Relaxed surfaces of Sn27O52 (P2/m)

Miller indices refer to the conventional cell with roughly a = 34.0 Å, b = 3.2 Å, c = 9.5 Å, beta = 88.9°. A slab's termination, or an adsorbate's site, needn't be the most stable one. Unless it was free, the lattice is the bulk crystal's, which may come from another functional.

A (100) slab (52 O and 27 Sn atoms), relaxed in r2SCAN with the first 64 atoms held:
79
Lattice="3.2035 0 0 0 9.527 0 0 0 47.5627" pbc="T T F"
O 0 8.387 11.445
O 0 3.622 11.468
O 1.602 1.243 11.969
O 1.602 5.996 11.991
Sn 0 0.319 12.897
Sn 0 5.079 12.92
O 1.602 4.158 13.842
O 1.602 8.924 13.826
O 0 1.774 14.357
O 0 6.544 14.363
Sn 1.602 2.694 15.287
Sn 1.602 7.468 15.285
O 0 3.618 16.211
O 0 8.389 16.209
O 1.602 1.238 16.741
O 1.602 6.006 16.737
Sn 0 0.317 17.666
Sn 0 5.081 17.661
O 1.602 4.159 18.587
O 1.602 8.921 18.589
O 0 1.776 19.118
O 0 6.539 19.116
Sn 1.602 2.7 20.041
Sn 1.602 7.461 20.041
O 0 3.623 20.965
O 0 8.385 20.965
O 1.602 1.241 21.495
O 1.602 6.004 21.495
Sn 0 0.317 22.419
Sn 0 5.081 22.419
O 1.602 4.158 23.343
O 1.602 8.921 23.343
O 0 1.776 23.872
O 0 6.539 23.873
Sn 1.602 2.7 24.797
Sn 1.602 7.461 24.797
O 0 3.622 25.722
O 0 8.385 25.72
O 1.602 1.241 26.249
O 1.602 6.003 26.251
Sn 0 0.317 27.172
Sn 0 5.08 27.177
O 1.602 4.156 28.101
O 1.602 8.923 28.097
O 0 1.772 28.628
O 0 6.544 28.626
Sn 1.602 2.693 29.553
Sn 1.602 7.468 29.551
O 0 3.618 30.475
O 0 8.387 30.481
O 1.602 1.238 31.012
O 1.602 6.004 30.996
Sn 0 0.316 31.94
Sn 0 5.083 31.918
O 1.602 4.166 32.846
O 1.602 8.919 32.869
O 0 1.775 33.393
O 0 6.54 33.37
Sn 1.602 2.722 34.307
Sn 1.602 7.439 34.305
O 0 8.381 35.238
O 0 3.624 35.25
O 1.602 1.277 35.786
O 1.602 6.03 35.783
O 1.602 0.973 7.083
Sn 0 0.392 8.141
Sn 0 5.058 8.077
O 1.602 4.095 9.03
O 1.602 8.793 8.977
O 0 1.771 9.616
O 0 6.487 9.622
Sn 1.602 2.719 10.542
Sn 1.602 7.437 10.524
Sn 0 0.317 36.65
Sn 0 5.098 36.773
O 1.602 8.926 37.686
O 0 1.509 38.376
Sn 1.602 0.516 39.421
O 0 0.008 40.512
